Relaxed structures from a DFT study of OH adsorbed on amorphous Al2O3 with 7.2 F per nm²

They can include metastable forms and reference structures, such as a clean host or a free molecule. Learned potentials proposed many of the starting structures, and made any amorphous part.

A slab (Al36F8H7O54, net moment 1 μB), relaxed in r2SCAN+rVV10 with the first 52 atoms held:
105
Lattice="10.3634 0 0 -0.0736 10.699 0 0 0 28" pbc="T T F"
H 0.559 4.656 5
H 9.607 0.713 5.199
H 5.632 10.403 5.731
O 0.467 5.129 5.829
O 9.748 10.666 5.761
H 9.216 6.821 6.071
O 5.081 10.394 6.52
H 5.85 3.325 6.611
H 1.074 0.032 6.696
O 8.667 6.339 6.703
O 9.895 2.857 6.856
O 7.309 9.059 6.923
O 7.394 1.112 7.008
O 5.21 2.731 7.013
O 2.407 3.369 7.13
Al 9.449 4.684 7.081
Al 1.776 5.05 7.104
O 2.843 6.349 7.106
Al 8.641 10.293 7.097
O 1.708 0.529 7.281
Al 1.059 2.227 7.485
Al 5.694 1.061 7.626
O 7.882 4.029 7.639
O 9.609 8.793 7.656
Al 8.473 2.212 7.85
Al 5.698 9.097 7.78
Al 8.071 7.673 7.858
O 3.776 9.044 8.201
Al 3.864 3.176 8.336
O 0.419 4.942 8.326
O 9.387 0.712 8.424
Al 3.141 7.388 8.432
O 4.031 1.361 8.509
O 6.329 7.542 8.528
Al 2.936 10.63 8.5
O 5.972 10.427 8.972
Al 6.879 4.149 9.114
O 0.801 2.328 9.245
O 5.134 4.168 9.174
Al 10.305 8.272 9.16
O 1.593 7.613 9.329
O 9.011 7.104 9.36
O 7.605 2.534 9.503
O 2.728 4.054 9.619
Al 0.226 0.58 9.739
O 4.096 6.629 9.674
Al 0.954 4.024 9.782
O 1.936 10.629 9.955
O 7.274 5.504 10.122
Al 5.875 6.843 10.183
O 9.971 9.604 10.252
Al 4.009 4.947 10.604
Al 8.883 5.93 10.679
Al 5.883 10.13 10.695
O 10.042 4.576 10.871
Al 8.119 1.842 11.047
Al 1.974 7.267 11.032
O 9.792 1.241 11.235
O 6.378 8.429 11.205
O 6.97 0.61 11.522
O 2.382 5.67 11.491
O 5.266 5.854 11.6
O 0.292 7.423 11.654
Al 2.6 10.411 11.716
O 4.458 10.573 11.7
Al 10.056 9.112 11.898
O 2.789 8.502 12.007
O 8.066 3.217 12.138
O 3.677 3.878 12.09
O 2.282 1.377 12.403
O 8.647 5.878 12.52
O 5.297 2.527 12.602
O 0.886 10.133 12.59
Al 9.588 4.239 12.669
Al 0.444 1.145 12.751
F 0.416 2.951 12.899
Al 7.082 8.502 12.93
Al 5.73 0.663 13.039
O 8.86 8.482 12.98
Al 3.545 2.376 13.124
Al 2.349 5.006 13.172
Al 5.207 5.971 13.318
Al 6.809 3.161 13.405
O 0.602 5.341 13.438
Al 10.054 6.905 13.356
Al 2.828 7.974 13.712
O 6.636 9.979 13.715
O 3.511 6.322 13.815
O 6.536 7.072 13.792
O 6.213 4.69 14.046
F 4.226 0.99 14.094
O 9.536 1.142 14.074
Al 7.722 5.681 14.131
O 6.857 1.631 14.219
F 1.123 7.781 14.168
O 2.716 3.556 14.256
O 8.665 4.029 14.371
Al 7.967 0.315 14.689
F 3.596 9.066 14.658
F 9.024 6.636 14.87
H 2.07 3.323 14.952
Al 9.432 2.605 15.151
F 0.59 2.99 15.737
F 8.326 9.865 15.799
F 8.41 1.838 16.252
